Relaxed point defects in SeO2Bi2 (I4/mmm)

Each is one defect in a periodic cell, named by the atoms that it adds and removes. Nearby atoms may have rearranged, and its site needn't be the most stable one. Unless it was free, the lattice is the bulk crystal's, which may come from another functional.

Se in place of one Bi atom (Bi23O24Se13, charge +1), loosely relaxed in r2SCAN+rVV10:
60
Lattice="7.7568 -7.7568 0 9.696 1.9392 -6.0961 9.696 1.9392 6.0961" pbc="T T T"
Se 13.573 -1.927 -5.994
Bi 15.429 -3.783 -4.381
Bi 11.709 -0.095 -4.377
O 15.728 -5.807 -3.081
O 15.549 -1.956 -3.057
O 19.366 -1.972 -3.054
O 7.787 -1.901 -3.059
O 11.603 -1.922 -3.053
O 11.417 1.941 -3.072
O 11.637 -5.832 -3.005
O 17.466 -4.029 -3.002
O 9.674 -3.88 -2.975
O 13.599 -3.919 -3.027
O 21.286 -3.924 -3.02
O 5.864 0.04 -3.024
O 13.549 0.032 -3.031
O 17.475 -0.004 -2.98
O 9.69 0.155 -3.001
O 15.519 1.958 -3.011
Se 9.698 1.935 -2.353
Bi 9.647 -5.877 -1.791
Bi 13.586 -1.952 -1.792
Bi 21.328 -1.96 -1.798
Bi 5.833 -1.93 -1.803
Bi 17.517 1.984 -1.799
Bi 13.548 -5.804 -1.737
Bi 9.715 -1.959 -1.744
Bi 17.443 -1.933 -1.749
Bi 13.621 1.901 -1.736
Se 11.633 -3.891 -0.052
Se 15.51 0.032 -0.053
Se 7.768 -3.877 0.041
Se 23.264 -3.895 0.013
Se 3.887 0.01 0.025
Se 19.391 0.009 0.044
Se 15.492 -3.827 0.063
Se 19.421 -3.841 0.123
Se 7.736 -0.023 0.117
Se 11.668 -0.031 0.067
Bi 17.447 -5.814 1.592
Bi 9.726 -5.761 1.75
Bi 17.409 1.886 1.735
Bi 13.589 -5.82 1.806
Bi 17.455 -1.968 1.811
Bi 21.266 -1.998 1.795
Bi 5.882 -1.869 1.789
Bi 9.685 -1.907 1.806
Bi 13.568 -1.942 1.793
Bi 13.548 1.951 1.81
O 15.523 -5.814 3.025
O 17.45 -3.893 2.999
O 9.709 0.023 2.991
O 11.626 1.935 3.027
O 13.55 -3.893 3.057
O 11.618 -1.956 3.094
O 15.53 -1.928 3.093
O 13.598 0.016 3.054
Bi 15.551 -3.925 4.264
Bi 11.61 0.034 4.264
Se 17.463 -5.808 6.004

Bi in place of one O atom (Bi25O23Se12, charge +1), loosely relaxed in r2SCAN+rVV10:
60
Lattice="7.7568 -7.7568 0 9.696 1.9392 -6.0961 9.696 1.9392 6.0961" pbc="T T T"
Bi 11.683 -0.008 -4.37
Bi 15.677 -3.888 -4.328
O 9.713 -0.322 -3.275
O 15.619 -5.966 -3.059
O 21.153 -3.852 -3.053
O 11.72 -2.028 -3.08
O 15.559 -1.816 -3.062
O 11.519 1.877 -3.066
O 15.376 2.023 -3.069
O 11.708 -5.833 -3.038
O 13.725 -3.93 -3.032
O 13.534 0.007 -3.038
Bi 9.765 -2.2 -1.885
Bi 17.345 2.216 -1.902
Bi 9.77 -5.869 -1.757
Bi 13.675 -5.875 -1.84
Bi 5.809 -1.969 -1.814
Bi 13.658 -1.958 -1.849
Bi 21.191 -1.897 -1.848
Bi 13.449 1.961 -1.844
Bi 17.427 -0.925 -1.573
Bi 9.649 1.085 -1.612
Bi 17.451 -3.782 -1.492
Se 7.73 -3.901 0.002
Se 11.591 -3.889 0.002
Se 23.29 -3.902 0.005
Se 7.667 -0.075 -0.012
Se 3.861 0.035 0
Se 23.262 -0.044 -0.01
Se 15.263 -3.902 0.117
Se 11.729 -0.049 0.071
Se 15.374 0 0.131
Se 19.529 -0.038 0.084
Se 19.639 -3.898 0.192
Bi 9.485 -5.783 1.75
Bi 13.324 -5.786 1.747
Bi 5.71 -1.92 1.7
Bi 9.666 -1.885 1.68
Bi 17.415 1.883 1.703
Bi 17.465 -5.765 1.85
Bi 17.415 -1.999 1.849
Bi 21.515 -1.981 1.75
Bi 13.488 -1.928 1.808
Bi 13.589 1.935 1.798
O 7.694 -1.56 2.702
O 15.453 -5.737 2.973
O 13.464 -3.881 3.043
O 9.576 -3.76 3.019
O 19.414 -2.032 2.992
O 17.425 -0.102 3.023
O 9.702 0.095 3.023
O 15.54 1.877 3.044
O 17.437 -3.89 3.089
O 15.47 -1.976 3.061
O 11.559 -1.894 3.059
O 13.544 -0.01 3.073
O 11.648 1.956 3.065
Bi 15.408 -3.835 4.349
Bi 11.605 0.007 4.298
Se 9.685 1.934 6.061

Bi in place of one O atom (Bi25O23Se12, charge +3), relaxed in r2SCAN+rVV10:
60
Lattice="7.7568 -7.7568 0 9.696 1.9392 -6.0961 9.696 1.9392 6.0961" pbc="T T T"
Se 13.595 -1.955 -5.992
Bi 15.3 -3.829 -4.478
Bi 11.604 0.083 -4.328
O 9.692 -0.159 -3.301
O 15.523 -5.772 -3.086
O 13.568 -3.868 -3.09
O 11.633 -1.998 -3.065
O 15.503 -1.915 -3.06
O 11.626 2.01 -3.107
O 5.859 -0.001 -2.999
O 13.501 0.029 -2.987
Bi 17.449 -4.478 -1.884
Bi 9.727 -5.916 -1.837
Bi 13.625 -5.803 -1.842
Bi 9.678 -2.401 -1.797
Bi 5.849 -1.95 -1.815
Bi 13.585 -1.927 -1.832
Bi 21.248 -1.88 -1.813
Bi 13.497 1.998 -1.827
Bi 17.408 2.116 -1.792
Bi 17.441 -1.395 -1.622
Bi 9.661 0.522 -1.196
Se 15.517 0.04 -0.093
Se 19.398 0.059 -0.114
Se 15.489 -3.856 -0.015
Se 19.367 -3.855 0.002
Se 7.77 -3.818 0
Se 11.587 -3.849 0.025
Se 23.309 -3.803 0.036
Se 3.79 0.143 0.052
Se 7.415 0.014 0.227
Se 11.936 0.042 0.182
Bi 9.858 -5.793 1.617
Bi 21.375 -1.899 1.733
Bi 13.518 -5.781 1.792
Bi 17.425 -5.723 1.838
Bi 5.704 -1.94 1.809
Bi 9.66 -1.939 1.799
Bi 13.527 -1.913 1.841
Bi 17.363 -1.928 1.77
Bi 13.647 1.966 1.803
Bi 17.465 2.017 1.762
O 19.364 -2.067 2.89
O 11.577 -5.732 3.038
O 15.478 -5.741 3.037
O 17.415 -3.854 3.03
O 21.359 -3.861 3.014
O 9.643 -3.791 3.024
O 7.702 -1.773 3.008
O 13.595 0.033 3.034
O 17.426 -0.037 3.036
O 5.734 0.09 3.044
O 9.681 0.078 3.03
O 11.65 1.961 3.008
O 13.54 -3.817 3.075
O 11.616 -1.89 3.054
O 15.497 -1.929 3.059
Bi 15.474 -3.84 4.301
Bi 11.558 0.044 4.285
Se 17.478 -5.788 6.016

Bi in place of one O atom (Bi25O23Se12, charge +5), loosely relaxed in r2SCAN+rVV10:
60
Lattice="7.7568 -7.7568 0 9.696 1.9392 -6.0961 9.696 1.9392 6.0961" pbc="T T T"
Se 13.519 -1.886 -6.06
Bi 14.995 -3.897 -4.808
Bi 11.692 0.068 -4.289
O 13.441 -3.932 -3.157
O 15.456 -2.166 -3.066
O 11.58 -2.002 -3.076
O 15.526 -5.605 -3.047
O 19.396 -1.897 -3.009
O 9.708 -0.124 -3.009
O 13.606 -0.075 -3.005
O 5.832 0.043 -3.032
O 11.655 1.892 -2.991
Bi 16.755 -3.835 -2.23
Bi 13.493 -2.016 -1.877
Bi 9.671 -5.885 -1.753
Bi 13.559 -5.811 -1.843
Bi 9.626 -2.134 -1.765
Bi 5.842 -1.917 -1.79
Bi 21.362 -1.949 -1.834
Bi 13.611 1.924 -1.819
Bi 17.448 2.14 -1.8
Bi 9.984 1.252 -1.389
Bi 17.769 -1.235 -1.336
Se 19.311 -3.885 -0.08
Se 7.756 -0.02 -0.072
Se 7.739 -3.858 0.024
Se 15.425 -3.869 0.038
Se 23.22 -3.92 -0.037
Se 11.761 -0.131 0.008
Se 15.597 0.072 -0.019
Se 19.511 0.174 0.041
Se 11.532 -3.978 0.095
Se 3.829 0.022 0.132
Bi 13.523 -5.893 1.732
Bi 9.865 -5.77 1.711
Bi 17.464 -5.792 1.827
Bi 9.682 -1.966 1.79
Bi 17.388 -1.955 1.848
Bi 21.178 -1.969 1.781
Bi 13.537 -1.913 1.842
Bi 13.582 1.982 1.811
Bi 5.846 -2.056 1.857
Bi 17.487 2.015 1.85
O 15.502 -5.768 2.991
O 13.572 -3.864 2.974
O 17.412 -3.884 3.021
O 21.279 -3.898 3.038
O 5.816 0.008 3.001
O 9.705 0.041 3.025
O 13.591 0.038 3.019
O 17.434 -0.013 3.03
O 11.629 1.951 3.028
O 11.67 -5.817 3.053
O 19.316 -2.008 3.062
O 11.646 -1.909 3.058
O 15.488 -1.932 3.055
O 7.776 -1.837 3.098
Bi 15.506 -3.866 4.208
Bi 11.608 0.049 4.267
Se 17.462 -5.814 6.084

Bi in place of one O atom (Bi25O23Se12, charge -1), loosely relaxed in r2SCAN+rVV10:
60
Lattice="7.7568 -7.7568 0 9.696 1.9392 -6.0961 9.696 1.9392 6.0961" pbc="T T T"
Bi 11.703 -0.04 -4.39
Bi 15.598 -3.881 -4.349
O 9.738 -0.306 -3.301
O 15.533 -1.764 -3.171
O 11.602 1.8 -3.16
O 15.596 -6.039 -3.114
O 13.714 -3.929 -3.077
O 21.188 -3.837 -3.064
O 11.729 -2.024 -3.09
O 13.556 0.003 -3.06
O 15.412 2.003 -3.067
O 11.726 -5.832 -3.012
Bi 17.42 -3.821 -2.012
Bi 13.708 -5.887 -1.857
Bi 9.768 -2.199 -1.879
Bi 13.672 -1.97 -1.891
Bi 21.222 -1.87 -1.856
Bi 13.476 1.975 -1.882
Bi 17.399 2.207 -1.877
Bi 5.804 -1.956 -1.815
Bi 9.796 -5.897 -1.668
Bi 17.453 -1.021 -1.599
Bi 9.687 1.105 -1.611
Se 11.656 -3.829 -0.051
Se 3.895 0.014 -0.102
Se 7.76 -3.856 -0.018
Se 23.273 -3.945 -0.021
Se 7.657 0.014 0.03
Se 11.797 -0.017 0.039
Se 19.522 -0.076 0.087
Se 15.382 -0.034 0.101
Se 19.536 -3.903 0.224
Se 15.327 -3.901 0.268
Bi 13.462 -5.708 1.723
Bi 21.422 -2.052 1.737
Bi 5.757 -1.857 1.693
Bi 9.738 -1.82 1.688
Bi 17.422 1.837 1.7
Bi 9.567 -5.763 1.793
Bi 17.483 -5.703 1.832
Bi 13.562 -1.955 1.77
Bi 17.423 -2.049 1.823
Bi 13.568 1.966 1.766
O 7.737 -1.593 2.726
O 15.461 -5.738 3.004
O 9.674 -3.647 2.952
O 19.435 -2.036 3.012
O 11.612 -1.876 3.049
O 17.44 -0.092 3.028
O 9.73 0.091 3.026
O 15.549 1.878 3.034
O 13.485 -3.878 3.072
O 17.452 -3.884 3.122
O 15.491 -1.971 3.075
O 13.572 0.004 3.051
O 11.669 1.967 3.081
Bi 11.673 0.019 4.298
Bi 15.434 -3.806 4.406
Se 13.574 -1.981 5.987
Se 9.691 1.91 6.031

Bi in place of one O atom (Bi25O23Se12, charge +2, atomic moments summing to 0.7 μB), loosely relaxed in r2SCAN+rVV10:
60
Lattice="7.7568 -7.7568 0 9.696 1.9392 -6.0961 9.696 1.9392 6.0961" pbc="T T T"
Se 13.543 -1.898 -6.064
Bi 15.531 -3.872 -4.391
Bi 11.618 0.064 -4.335
O 9.699 -0.213 -3.333
O 15.536 -5.876 -3.077
O 11.691 -5.796 -3.081
O 13.649 -3.883 -3.098
O 11.67 -2.01 -3.083
O 15.511 -1.871 -3.077
O 11.596 2.027 -3.113
O 5.845 -0.028 -3.001
O 13.495 0.031 -2.999
Bi 13.656 -5.817 -1.852
Bi 9.734 -5.896 -1.846
Bi 17.507 -4.436 -1.829
Bi 9.738 -2.389 -1.836
Bi 5.833 -1.975 -1.816
Bi 13.607 -1.943 -1.847
Bi 21.227 -1.872 -1.811
Bi 13.492 2.013 -1.821
Bi 17.389 2.137 -1.787
Bi 17.418 -1.366 -1.617
Bi 9.606 0.54 -1.239
Se 15.474 0.039 -0.087
Se 19.386 0.057 -0.12
Se 15.458 -3.852 -0.023
Se 7.741 -3.803 0.01
Se 11.586 -3.833 0.023
Se 23.279 -3.816 -0.006
Se 19.465 -3.855 0.08
Se 3.78 0.138 0.066
Se 11.884 0.051 0.172
Se 7.408 0.035 0.255
Bi 9.833 -5.807 1.612
Bi 21.468 -1.936 1.703
Bi 13.505 -5.764 1.796
Bi 17.373 -1.953 1.782
Bi 5.69 -1.926 1.791
Bi 9.644 -1.925 1.796
Bi 13.516 -1.914 1.831
Bi 13.633 1.97 1.793
Bi 17.452 1.958 1.754
Bi 17.416 -5.723 1.858
O 19.388 -2.07 2.863
O 11.556 -5.73 3.047
O 9.613 -3.786 3.025
O 11.587 -1.884 3.045
O 15.485 -1.932 3.049
O 7.688 -1.752 3.008
O 17.424 -0.057 3.032
O 13.569 0.012 3.042
O 5.724 0.097 3.037
O 9.666 0.09 3.034
O 11.653 1.975 3.019
O 15.462 -5.718 3.053
O 13.514 -3.804 3.078
O 17.409 -3.848 3.06
Bi 11.581 0.022 4.291
Bi 15.435 -3.821 4.362
Se 17.445 -5.762 6.026

Bi in place of one O atom (Bi25O23Se12, charge +4, atomic moments summing to 0.7 μB), loosely relaxed in r2SCAN+rVV10:
60
Lattice="7.7568 -7.7568 0 9.696 1.9392 -6.0961 9.696 1.9392 6.0961" pbc="T T T"
Se 13.589 -1.976 -5.972
Bi 15.292 -3.808 -4.494
Bi 11.609 0.122 -4.29
O 13.562 -3.89 -3.082
O 11.633 -2.013 -3.063
O 15.489 -1.894 -3.06
O 9.682 -0.21 -3.121
O 11.601 2.007 -3.065
O 15.545 -5.805 -3.043
O 5.834 -0.021 -3.031
O 13.506 0.029 -3
Bi 13.627 -5.81 -1.85
Bi 17.484 -4.21 -1.927
Bi 9.722 -5.897 -1.822
Bi 9.681 -2.292 -1.828
Bi 5.837 -1.972 -1.826
Bi 13.583 -1.935 -1.842
Bi 21.256 -1.893 -1.831
Bi 13.505 1.992 -1.842
Bi 17.42 2.157 -1.786
Bi 17.418 -1.267 -1.543
Bi 9.627 0.803 -1.236
Se 15.492 -3.881 -0.055
Se 19.417 0.05 -0.09
Se 15.488 0.061 -0.061
Se 7.752 -3.857 -0.019
Se 11.578 -3.91 0.032
Se 19.381 -3.856 -0.002
Se 23.328 -3.822 0.054
Se 7.492 -0.106 0.1
Se 11.809 -0.071 0.085
Se 3.796 0.068 0.081
Bi 9.885 -5.728 1.576
Bi 21.368 -1.899 1.747
Bi 13.515 -5.807 1.789
Bi 5.706 -1.947 1.806
Bi 9.656 -1.94 1.793
Bi 13.52 -1.938 1.835
Bi 17.382 -1.945 1.796
Bi 13.627 1.957 1.818
Bi 17.455 2.032 1.785
Bi 17.449 -5.746 1.857
O 11.608 -5.752 3.023
O 15.497 -5.748 3.018
O 17.432 -3.872 3.023
O 21.346 -3.885 3.005
O 9.669 -3.813 3.015
O 13.543 -3.849 3.036
O 15.485 -1.954 3.037
O 19.365 -2.038 2.96
O 7.714 -1.755 3.013
O 17.42 -0.062 3.032
O 13.577 0.015 3.011
O 5.751 0.084 3.038
O 9.691 0.069 3.031
O 11.642 1.951 3.016
O 11.618 -1.904 3.05
Bi 15.484 -3.843 4.294
Bi 11.571 0.036 4.289
Se 9.706 1.928 6.036

Bi in place of one Se atom (Bi25O24Se11, charge -1), loosely relaxed in r2SCAN+rVV10:
60
Lattice="7.7568 -7.7568 0 9.696 1.9392 -6.0961 9.696 1.9392 6.0961" pbc="T T T"
Bi 15.512 -3.881 -4.309
Bi 11.625 0.014 -4.313
O 11.654 1.943 -3.051
O 15.496 -5.812 -3.038
O 13.55 -3.876 -3.009
O 17.452 -3.866 -3.007
O 21.358 -3.874 -3.014
O 11.635 -1.956 -3.044
O 15.509 -1.923 -3.045
O 5.791 -0.003 -3.01
O 9.702 -0.012 -3.003
O 13.589 -0.011 -3.011
Bi 9.695 -5.833 -1.808
Bi 13.568 -5.826 -1.787
Bi 5.816 -1.95 -1.809
Bi 9.702 -1.951 -1.791
Bi 13.579 -1.945 -1.787
Bi 17.462 -1.935 -1.789
Bi 21.346 -1.932 -1.809
Bi 9.708 1.937 -1.779
Bi 13.588 1.935 -1.795
Bi 17.465 1.936 -1.804
Bi 7.775 -7.745 -0.004
Se 3.88 -3.87 -0.002
Se 7.753 -3.864 -0.005
Se 11.623 -3.909 -0.005
Se 15.512 -3.882 -0.002
Se 19.388 -3.881 -0.01
Se 23.261 -3.872 -0.01
Se 3.886 -0.016 -0.005
Se 7.762 0.001 -0.005
Se 11.638 0.001 -0.01
Se 15.526 0.029 -0.013
Se 19.397 -0.014 -0.013
Bi 9.681 -5.812 1.782
Bi 13.558 -5.811 1.773
Bi 17.444 -5.816 1.762
Bi 5.805 -1.945 1.792
Bi 9.687 -1.942 1.771
Bi 13.574 -1.934 1.77
Bi 17.451 -1.926 1.775
Bi 21.333 -1.926 1.791
Bi 13.582 1.949 1.772
Bi 17.458 1.952 1.792
O 15.493 -5.821 3.03
O 9.696 -3.855 3.047
O 13.56 -3.868 2.992
O 17.449 -3.867 2.989
O 21.359 -3.875 2.994
O 7.758 -1.964 3.031
O 11.639 -1.954 3.028
O 15.515 -1.923 3.027
O 19.384 -1.928 3.038
O 5.79 -0.003 2.995
O 9.698 -0.012 2.988
O 13.599 -0.002 2.993
O 17.464 -0.013 3.045
O 11.652 1.933 3.022
Bi 15.523 -3.893 4.295
Bi 11.639 0.002 4.29
